Relaxed point defects in SrBiO3 (P21/c)

Each is one defect in a periodic cell, named by the atoms that it adds and removes. Nearby atoms may have rearranged, and its site needn't be the most stable one. Unless it was free, the lattice is the bulk crystal's, which may come from another functional.

One interstitial S atom (Bi12O36SSr12), relaxed in r2SCAN with the lattice free:
61
Lattice="-6.0409 6.0892 0.0117 -6.2694 -0.229 -8.5203 5.969 -12.233 16.9262" pbc="T T T"
O -5.77 -0.021 -6.674
O -10.14 3.219 -6.355
O -8.063 0.982 -4.752
Bi -6.303 -0.239 -4.295
Bi -9.322 2.948 -4.309
O -4.252 -1.261 -3.799
Sr -6.01 3.239 -2.323
O -6.784 -0.402 -2.094
Sr -3.255 0.172 -2.103
O -8.405 2.752 -1.947
O -4.682 -4.148 -0.471
O -5.14 1.612 -0.541
O -4.149 -1.294 -0.265
Bi -6.173 6.038 -0.139
Bi -2.961 -3.028 0.016
Bi -6.256 -0.101 0.043
Bi -3.46 2.912 0.02
O -1.833 1.141 0.261
O -1.277 -1.796 0.545
O -7.926 1.339 0.678
O -3.563 -2.788 2.149
Sr -2.991 -0.297 2.131
Sr -0.254 -3.393 2.236
Sr -3.076 -6.493 2.301
Sr -6.061 -3.352 2.258
O -5.484 0.254 2.36
O -1.7 -8.275 3.744
O -1.975 -4.872 3.833
O -1.261 -1.928 3.96
Bi 0.028 -6.077 4.348
Bi -3.06 -3.063 4.291
O -4.859 -4.141 4.512
O -4.023 -1.196 4.647
O 1.111 -4.325 4.907
Sr -0.627 -9.532 6.056
Sr -3.733 -5.885 6.089
Sr -2.844 0.518 6.141
O -2.452 -3.447 6.265
Sr -0.017 -2.676 6.459
O -1.638 -7.18 6.743
O -5.338 -4.8 7.65
S -1.86 -7.456 8.218
O -3.49 -0.776 8.267
Bi 0.698 -5.809 8.389
Bi -3.114 -2.919 8.421
O -0.541 -8.094 8.664
O -1.126 -2.526 8.803
O -2.014 -6.101 8.881
O 0.815 -5.569 10.41
Sr -0.262 -9.78 10.545
O 2.178 -8.915 10.554
Sr -3.506 -6.43 10.897
O -1.448 -7.98 11.906
O -2.041 -4.84 12.129
Bi -0.281 -6.292 12.469
Bi 2.81 -9.199 12.552
O 1.028 -10.439 12.742
O 1.684 -7.409 12.996
O 3.164 -9.578 14.613
O -0.872 -6.47 14.711
O 1.36 -7.53 16.199
